Relaxed structures from a DFT study of the aqueous equilibrium [Mo(OH)4(H2O)2] ⇌ [Mo(OH)5(H2O)]⁻ + H⁺

They can include metastable forms and fragments. Learned potentials proposed many of the starting structures.

A dissolved species (6 H, 1 Mo and 5 O atoms, triplet), relaxed in B3LYP-D4 in a continuum of water:
12
pbc="F F F"
Mo 0.467 -0.059 -0.227
O 1.2 -0.301 1.533
O 2.225 -0.319 -1.135
O -1.533 0.182 0.763
O -0.227 -1.557 -1.212
O 0.244 1.729 -0.895
H 2.915 0.308 -0.867
H -1.157 -1.782 -1.037
H -1.857 -0.583 1.27
H -0.58 2.185 -0.651
H -2.27 0.445 0.186
H 0.573 -0.249 2.274

A dissolved species (8 H, 1 Mo and 6 O atoms, triplet), relaxed in B3LYP-D4 in a continuum of water:
15
pbc="F F F"
Mo -0.086 -0.083 0.549
O -1.683 0.882 -0.07
O 1.712 -0.792 0.192
O 0.024 0.437 2.41
O -0.332 -0.892 -1.605
O -0.955 -1.759 1.181
O 0.905 1.862 -0.004
H -1.196 -2.366 0.464
H 0.384 2.45 -0.576
H 0.428 1.306 2.571
H 0.494 -1.133 -2.056
H -2.424 0.327 -0.362
H 1.755 -1.729 -0.06
H -0.804 -0.298 -2.212
H 1.779 1.787 -0.423

A dissolved species (6 H, 1 Mo and 5 O atoms, triplet), relaxed in B3LYP-D4 in a continuum of water:
12
pbc="F F F"
Mo -0.457 -0.138 -0.238
O 0.407 -1.843 -0.036
O 0.081 0.974 -1.709
O -2.02 -0.904 -1.215
O -1.657 0.513 1.115
O 1.211 0.803 0.935
H 1.285 0.531 1.866
H -1.793 -1.386 -2.025
H -1.261 1.009 1.853
H 1.25 -1.827 0.45
H 0.849 1.552 -1.56
H 2.105 0.716 0.564

A dissolved species (8 H, 1 Mo and 6 O atoms, triplet), relaxed in B3LYP-D4 in a continuum of water:
15
pbc="F F F"
Mo -0.032 -0.314 0.407
O -1.901 -0.336 -0.201
O -0.591 -0.072 2.317
O -0.453 1.94 -0.041
O 1.687 0.539 0.823
O 0.355 -2.185 0.616
O 0.608 -0.563 -1.728
H -2.026 -0.449 -1.157
H -1.493 -0.377 2.496
H -1.128 2.109 -0.718
H 0.325 2.46 -0.297
H 2.303 0.632 0.078
H 0.189 -2.541 1.506
H 0.751 0.258 -2.229
H 1.406 -1.099 -1.871

A dissolved species (8 H, 1 Mo and 6 O atoms, triplet), relaxed in B3LYP-D4 in a continuum of water:
15
pbc="F F F"
Mo -0.247 0.002 0.505
O -1.707 -1.293 0.901
O -0.118 -0.966 -1.593
O -0.502 0.674 2.303
O 1.296 -1.197 0.708
O -1.259 1.289 -0.583
O 1.386 1.525 0.218
H -1.918 -1.879 0.158
H 0.745 -1.351 -1.815
H -0.346 -0.38 -2.334
H 0.085 1.406 2.554
H 1.132 -2.133 0.511
H -2.01 0.925 -1.08
H 2.26 1.163 -0.009
H 1.204 2.215 -0.442

A dissolved species (6 H, 1 Mo and 5 O atoms, triplet), relaxed in B3LYP-D4 in a continuum of water:
12
pbc="F F F"
Mo -0.111 0.523 0.015
O -1.426 0.486 1.416
O -0.206 2.516 0.015
O -0.114 -1.723 0.092
O -0.634 0.364 -1.827
O 1.764 0.499 0.434
H -1.697 -0.391 1.737
H -0.729 -0.538 -2.18
H 2.156 -0.385 0.542
H 0.434 2.949 -0.57
H 0.178 -2.122 0.929
H 0.386 -2.179 -0.605

A dissolved species (8 H, 1 Mo and 6 O atoms, triplet), relaxed in B3LYP-D4 in a continuum of water:
15
pbc="F F F"
Mo 0.33 -0.09 0.462
O 0.673 -1.532 1.742
O -1.192 -1.459 -0.538
O 1.429 -0.626 -1.078
O -1.362 0.633 1.156
O 1.654 0.953 1.477
O 0.112 1.72 -0.923
H 0.16 -2.34 1.581
H -2.104 -1.142 -0.429
H -1.082 -1.631 -1.488
H 1.293 -1.526 -1.415
H -1.426 1.6 1.208
H 1.802 1.849 1.135
H -0.791 2.035 -1.09
H 0.503 1.555 -1.797

A dissolved species (6 H, 1 Mo and 5 O atoms, singlet), relaxed in B3LYP-D4 in a continuum of water:
12
pbc="F F F"
Mo -0.44 0.298 0.084
O 0.879 1.194 1.505
O -1.168 -0.999 -1.451
O -0.205 -1.44 1.048
O -1.833 1.244 0.344
O 0.976 0.914 -1.189
H 1.147 0.751 2.329
H 1.641 1.714 1.196
H -1.294 -1.946 -1.266
H -0.889 -0.921 -2.379
H 0.296 -1.391 1.877
H 0.889 0.583 -2.097

A dissolved species (8 H, 1 Mo and 6 O atoms, singlet), relaxed in B3LYP-D4 in a continuum of water:
15
pbc="F F F"
Mo -0.88 -0.041 0.001
O 1.501 -0.452 0.38
O 0.072 0.048 -1.983
O -0.931 -2.046 -0.174
O -0.97 -0.363 1.979
O -2.406 0.525 -0.502
O -0.119 1.941 0.618
H 0.291 -0.774 -2.453
H -0.593 -2.383 -1.019
H 0.799 0.666 -2.161
H 2.089 0.249 0.056
H 0.638 2.351 0.17
H 0.014 2.09 1.569
H -1.209 -1.279 2.193
H 1.702 -0.53 1.326

A dissolved species (6 H, 1 Mo and 5 O atoms, singlet), relaxed in B3LYP-D4 in a continuum of water:
12
pbc="F F F"
Mo 0.391 -0.233 -0.299
O 1.762 -1.036 -0.916
O -0.557 0.277 -2.154
O -1.316 -1.23 0.009
O 0.414 1.753 -0.059
O 0.76 -0.403 1.792
H -0.62 1.211 -2.416
H -1.401 -0.145 -2.391
H -1.445 -1.585 0.903
H 0.686 2.072 0.817
H 1.041 0.346 2.347
H 0.285 -1.028 2.367

A dissolved species (6 H, 1 Mo and 5 O atoms, singlet), relaxed in B3LYP-D4 in a continuum of water:
12
pbc="F F F"
Mo -0.248 -0.402 0.429
O -0.834 1.656 0.311
O -0.743 -0.5 -1.653
O 1.099 0.408 1.662
O -1.437 -1.247 1.301
O 1.189 -1.642 -0.196
H -1.159 2.081 -0.5
H -0.356 2.33 0.826
H -0.227 -1.055 -2.264
H 1.876 -0.147 1.839
H 1.944 -1.726 0.41
H -1.104 0.243 -2.162

A dissolved species with 12 outer waters (32 H, 1 Mo and 18 O atoms, triplet), relaxed in B3LYP-D4 in a continuum of water:
51
pbc="F F F"
Mo -0.118 -0.771 0.896
O -1.852 -0.793 -0.077
O -0.672 -1.21 2.661
O -0.592 1.377 1.164
O 1.757 -0.193 1.236
O 0.261 -2.75 0.595
O 0.645 -0.487 -1.25
H -2.014 -1.623 -0.575
H -1.159 -0.526 3.191
H -1.265 1.687 0.514
H 0.205 1.94 0.991
H 2.456 -0.687 0.769
H 0.262 -3.266 1.416
H 0.543 0.449 -1.588
H 1.617 -0.676 -1.265
O -1.749 -3.443 -1.16
H -1.285 -3.207 -1.99
H -1.037 -3.351 -0.481
O -2.231 1.691 -1.022
H -2.262 0.714 -0.852
H -3.148 1.995 -1.08
O 0.317 2.04 -2.027
H 0.419 2.221 -2.991
H -0.642 2.101 -1.822
O 0.009 -2.448 -3.113
H -0.071 -2.132 -4.025
H 0.175 -1.649 -2.56
O 1.886 -3.712 -1.323
H 1.37 -3.474 -2.118
H 1.293 -3.419 -0.578
O 1.771 2.452 0.349
H 2 1.523 0.582
H 1.419 2.395 -0.565
O 3.205 -1.374 -0.954
H 2.895 -2.297 -1.15
H 3.941 -1.199 -1.559
O -0.274 2.599 4.164
H 0.535 2.078 3.93
H -0.354 3.259 3.458
O -3.749 0.231 1.68
H -3.112 -0.172 1.042
H -4.113 0.996 1.21
O -2.218 0.615 3.99
H -2.781 0.673 3.185
H -1.622 1.399 3.987
O 1.955 1.073 3.633
H 1.947 0.607 2.759
H 2.761 1.61 3.627
O 0.625 2.536 -4.72
H 0.539 1.726 -5.248
H 1.509 2.873 -4.938

A dissolved species with 12 outer waters (32 H, 1 Mo and 18 O atoms, triplet), relaxed in B3LYP-D4 in a continuum of water:
51
pbc="F F F"
Mo 0.18 -0.888 0.153
O -1.769 -1.161 0.087
O 0.04 -0.866 2.181
O -0.514 1.206 -0.047
O 1.946 -0.029 0.305
O 0.707 -2.767 0.084
O 0.442 -0.837 -2.044
H -2.17 -1.189 -0.799
H -0.753 -1.313 2.514
H -1.226 1.33 -0.74
H 0.169 1.905 -0.206
H 2.334 0.307 -0.518
H 0.791 -3.232 0.933
H 0.867 0.023 -2.34
H 1.048 -1.573 -2.333
O -3.365 0.215 1.736
H -2.773 -0.341 1.157
H -3.938 -0.414 2.197
O -2.42 1.485 -1.894
H -2.455 0.59 -2.292
H -3.241 1.564 -1.349
O 1.415 3.078 -0.436
H 1.084 3.975 -0.596
H 1.747 3.073 0.507
O 2.244 -1.445 3.692
H 1.422 -1.286 3.164
H 2.869 -0.788 3.326
O 2.133 2.951 2.153
H 2.814 2.247 2.229
H 1.328 2.529 2.545
O -4.559 1.74 -0.181
H -5.373 1.303 -0.475
H -4.212 1.173 0.555
O -0.049 1.625 3.22
H -0.872 2.017 2.893
H -0.032 0.71 2.826
O 3.639 0.595 2.26
H 4.547 0.492 1.938
H 3.05 0.323 1.501
O 1.55 1.484 -2.719
H 2.46 1.398 -3.044
H 1.61 2.063 -1.925
O -2.145 -1.203 -2.825
H -1.169 -1.077 -2.777
H -2.359 -1.347 -3.759
O 1.963 -3.038 -2.331
H 2.916 -2.868 -2.289
H 1.679 -3.157 -1.395
O -1.302 -3.909 -1.69
H -1.678 -3.1 -2.081
H -0.622 -3.575 -1.07

A dissolved species with 12 outer waters (32 H, 1 Mo and 18 O atoms, triplet), relaxed in B3LYP-D4 in a continuum of water:
51
pbc="F F F"
Mo -0.193 -1.001 0.091
O -2.015 -0.692 -0.546
O -0.951 -1.132 2.007
O -0.185 1.286 0.168
O 1.621 -0.622 0.778
O -0.029 -2.925 -0.051
O 0.468 -0.86 -1.971
H -2.144 -0.571 -1.515
H -1.916 -1.219 1.979
H -0.909 1.738 -0.334
H 0.646 1.676 -0.203
H 1.725 -0.35 1.717
H -0.19 -3.398 0.796
H 0.301 0.021 -2.402
H 1.401 -1.144 -2.206
O 1.972 2.34 -1.147
H 2.709 1.694 -1.002
H 2.324 3.214 -0.921
O 1.932 0.284 3.434
H 2.629 0.954 3.495
H 1.089 0.792 3.41
O -2.505 -0.359 -3.292
H -3.218 0.291 -3.395
H -1.719 0.091 -3.641
O 3.626 0.256 -0.651
H 4.431 0.326 -0.118
H 2.909 -0.104 -0.039
O -0.612 1.32 2.953
H -0.385 1.669 2.068
H -0.783 0.36 2.721
O -3.823 1.167 0.227
H -3.648 1.459 1.151
H -3.201 0.412 0.066
O 0.023 1.612 -3.011
H -0.772 1.936 -2.539
H 0.768 1.993 -2.497
O -3.294 2 2.844
H -2.327 1.823 2.955
H -3.387 2.959 2.948
O 2.939 -1.684 -2.487
H 2.845 -2.52 -1.969
H 3.384 -1.052 -1.879
O 2.348 -3.894 -0.961
H 1.458 -3.585 -0.651
H 2.173 -4.698 -1.473
O -2.107 2.556 -1.327
H -2.854 2.16 -0.8
H -2.135 3.509 -1.156
O -0.378 -3.669 2.699
H 0.51 -3.727 3.081
H -0.554 -2.694 2.601

A dissolved species with 12 outer waters (32 H, 1 Mo and 18 O atoms, triplet), relaxed in B3LYP-D4 in a continuum of water:
51
pbc="F F F"
Mo -0.064 -0.37 0.65
O -1.645 -0.61 -0.491
O -1.181 -0.778 2.321
O -0.852 1.733 0.596
O 1.272 0.463 1.813
O 0.665 -2.186 0.576
O 1.176 0.099 -1.089
H -1.58 -0.389 -1.447
H -2.125 -0.906 2.105
H -1.078 2.029 -0.322
H -0.216 2.419 0.926
H 2.014 0.9 1.366
H 0.465 -2.726 1.374
H 1.438 1.06 -1.169
H 1.992 -0.454 -1.119
O 1.584 2.732 -1.297
H 1.53 3.054 -0.374
H 0.669 2.842 -1.637
O 0.952 3.627 1.361
H 0.584 4.522 1.312
H 1.02 3.421 2.332
O -1.118 2.552 -1.986
H -1.757 3.213 -2.292
H -1.285 1.731 -2.517
O 2.954 -1.94 -0.856
H 3.795 -1.931 -0.376
H 2.258 -2.203 -0.203
O -1.025 1.097 4.216
H -1.878 1.555 4.201
H -1.091 0.404 3.495
O -3.8 -1.089 1.011
H -3.103 -0.877 0.333
H -4.322 -0.278 1.097
O -1.447 0.147 -3.183
H -0.642 -0.17 -3.677
H -2.2 -0.005 -3.774
O -0.181 -3.143 3.086
H -0.647 -2.276 2.921
H -0.882 -3.813 3.07
O 1.007 2.908 3.965
H 0.264 2.255 4.056
H 0.795 3.621 4.585
O -0.352 -3.634 -1.543
H -0.018 -3.131 -0.76
H -0.297 -4.565 -1.282
O 1.728 -2.889 -3.204
H 2.336 -2.585 -2.498
H 0.952 -3.223 -2.692
O 0.752 -0.704 -4.492
H 1.442 -0.024 -4.467
H 1.143 -1.488 -4.02

A dissolved species with 12 outer waters (30 H, 1 Mo and 17 O atoms, triplet), relaxed in B3LYP-D4 in a continuum of water:
48
pbc="F F F"
Mo -0.222 -1.016 -1.629
O 0.55 -1.58 0.032
O 1.578 -0.945 -2.538
O -2.232 -1.057 -0.75
O -0.898 -2.33 -2.859
O -0.447 0.872 -1.938
H 2.211 -1.648 -2.283
H -1.822 -2.586 -2.689
H -2.384 -1.536 0.112
H -1.315 1.236 -1.638
H -2.636 -0.149 -0.684
H 0.034 -1.504 0.871
O -2.559 -2.399 1.539
H -1.815 -2.014 2.063
H -3.365 -2.176 2.029
O 2.216 -1.656 3.381
H 2.425 -2.548 3.697
H 2.641 -1.591 2.49
O -2.927 1.504 -0.852
H -3.722 1.791 -1.356
H -2.973 1.933 0.039
O -5.11 2.262 -2.365
H -5.38 3.182 -2.217
H -5.906 1.742 -2.169
O 3.546 1.239 0.058
H 3.522 1.248 -0.939
H 4.298 1.793 0.316
O 0.931 2.209 0.165
H 0.53 1.746 -0.602
H 1.864 1.9 0.195
O -0.46 1.56 2.359
H -0.048 2.019 3.108
H 0.097 1.796 1.562
O 3.109 -1.399 0.778
H 3.363 -0.465 0.591
H 2.162 -1.452 0.479
O -0.4 -1.174 2.618
H 0.493 -1.405 2.969
H -0.422 -0.187 2.574
O -2.907 2.575 1.66
H -3.583 2.164 2.22
H -2.045 2.214 1.989
O 3.182 1.139 -2.602
H 2.665 1.913 -2.871
H 2.528 0.371 -2.607
O 3.6 -2.764 -1.595
H 4.45 -2.519 -1.99
H 3.583 -2.306 -0.722

A dissolved species with 12 outer waters (30 H, 1 Mo and 17 O atoms, triplet), relaxed in B3LYP-D4 in a continuum of water:
48
pbc="F F F"
Mo 0.428 -0.705 -0.143
O 0.687 -1.218 1.688
O 2.398 -0.667 -0.579
O -1.708 -0.876 0.196
O 0.157 -1.964 -1.588
O 0.216 1.206 -0.302
H 2.945 -0.049 -0.045
H -0.756 -2.287 -1.672
H -2.114 -1.763 0.406
H -0.583 1.567 0.16
H -2.332 -0.35 -0.367
H -0.118 -1.053 2.231
O 0.484 -0.401 -3.952
H 1.325 0.051 -3.699
H 0.355 -1.04 -3.219
O 3.842 1.361 0.8
H 3.299 1.238 1.613
H 3.35 2.007 0.251
O 2.799 0.709 -2.896
H 2.654 1.6 -2.522
H 2.695 0.13 -2.095
O 2.286 0.667 2.995
H 1.736 -0.017 2.545
H 1.651 1.344 3.276
O -3.162 0.877 -1.22
H -4.012 0.706 -1.652
H -2.519 1.124 -1.935
O -1.474 0.029 3.096
H -1.715 0.718 2.436
H -1.217 0.512 3.895
O -1.083 1.598 -2.816
H -0.546 1.61 -1.996
H -0.642 0.888 -3.342
O 3.651 -3.027 -0.895
H 3.95 -3.033 -1.816
H 3.193 -2.15 -0.785
O -2.716 -3.197 0.982
H -2.948 -2.898 1.9
H -3.559 -3.444 0.571
O -2.043 1.973 1.098
H -2.216 2.903 1.311
H -2.666 1.739 0.377
O 2.257 2.821 -1.022
H 1.446 2.32 -0.748
H 2.013 3.758 -0.993
O -3.102 -2.148 3.464
H -2.58 -1.314 3.362
H -4.008 -1.859 3.649

A dissolved species with 12 outer waters (30 H, 1 Mo and 17 O atoms, triplet), relaxed in B3LYP-D4 in a continuum of water:
48
pbc="F F F"
Mo 0.165 -1.273 -1.421
O 0.236 -1.595 0.466
O 2.191 -1.372 -1.49
O -2.038 -1.116 -1.335
O -0.001 -2.735 -2.64
O 0.186 0.526 -2.115
H 2.599 -1.397 -0.61
H -0.918 -2.962 -2.92
H -2.5 -1.552 -0.557
H -0.694 0.958 -2.18
H -2.346 -0.173 -1.379
H -0.559 -1.482 1.037
O 3.546 0.374 -2.965
H 3.047 -0.293 -2.406
H 4.395 -0.047 -3.167
O -1.126 1.562 2.591
H -0.135 1.601 2.557
H -1.375 2.001 3.419
O 1.566 1.614 2.162
H 2.087 2.289 2.622
H 1.551 1.89 1.204
O 3.737 2.783 -1.709
H 3.69 3.463 -2.398
H 3.714 1.919 -2.197
O -3.218 -2.32 0.696
H -4.145 -2.062 0.816
H -2.73 -1.925 1.461
O -2.412 1.51 -1.625
H -3.096 1.977 -2.127
H -2.091 2.135 -0.917
O 0.421 -2.078 4.128
H 1.14 -1.707 3.554
H 0.516 -1.628 4.98
O 1.35 2.354 -0.423
H 2.201 2.622 -0.849
H 0.992 1.649 -1.015
O 2.196 -1.098 2.273
H 1.569 -1.35 1.551
H 2.098 -0.12 2.307
O -1.62 -1.153 2.521
H -1.512 -0.173 2.569
H -0.969 -1.517 3.168
O -1.303 3.087 0.252
H -0.358 3.023 -0.006
H -1.345 2.598 1.105
O -2.734 -2.927 -3.356
H -3.234 -3.656 -2.958
H -2.732 -2.222 -2.674

A dissolved species with 12 outer waters (30 H, 1 Mo and 17 O atoms, triplet), relaxed in B3LYP-D4 in a continuum of water:
48
pbc="F F F"
Mo 0.686 0.796 -0.625
O 1.75 1.151 0.946
O 2.348 0.222 -1.658
O -1.146 1.321 0.502
O -0.067 -0.946 -0.935
O 0.307 2.224 -1.831
H 3.14 0.725 -1.39
H -0.858 -1.155 -0.388
H -1.597 0.484 0.812
H -0.564 2.662 -1.723
H -1.79 1.81 -0.078
H 1.261 1.532 1.724
O -2.832 0.991 -3.494
H -3.631 0.443 -3.476
H -2.079 0.346 -3.566
O -4.511 -2.008 1.585
H -4.871 -1.713 2.436
H -4.586 -2.975 1.612
O 0.128 2.161 2.902
H -0.554 2.045 2.212
H -0.032 1.42 3.537
O 4.298 1.682 0.051
H 4.904 1.028 0.431
H 3.443 1.532 0.518
O -1.947 -1.118 1.113
H -1.321 -1.514 1.766
H -2.848 -1.461 1.316
O 0.019 -2.028 2.804
H 0.921 -1.899 2.397
H 0.005 -2.936 3.142
O -2.464 2.646 -1.391
H -2.692 2.051 -2.155
H -3.165 3.311 -1.332
O 1.734 0.202 -4.272
H 2.041 0.214 -3.322
H 2.297 -0.452 -4.712
O 2.444 -1.458 1.777
H 2.285 -0.512 1.569
H 2.658 -1.849 0.896
O -0.222 0.029 4.612
H -0.168 -0.757 4.016
H -1.109 -0.008 5
O -0.787 -0.807 -3.642
H -0.591 -0.968 -2.692
H 0.065 -0.442 -3.982
O 2.986 -2.266 -0.827
H 3.932 -2.394 -0.994
H 2.779 -1.36 -1.19

A dissolved species (5 H, 1 Mo and 5 O atoms, charge -1, triplet), relaxed in B3LYP-D4 in a continuum of water:
11
pbc="F F F"
Mo 0.12 0.11 0.021
O 0.76 -1.568 -0.692
O -0.66 -0.831 1.697
O 0.976 1.133 -1.563
O 1.214 1.166 1.21
O -1.653 0.689 -0.488
H 0.512 -2.33 -0.14
H -1.474 -1.326 1.527
H 0.793 0.747 -2.432
H 1.06 0.975 2.151
H -1.649 1.236 -1.292
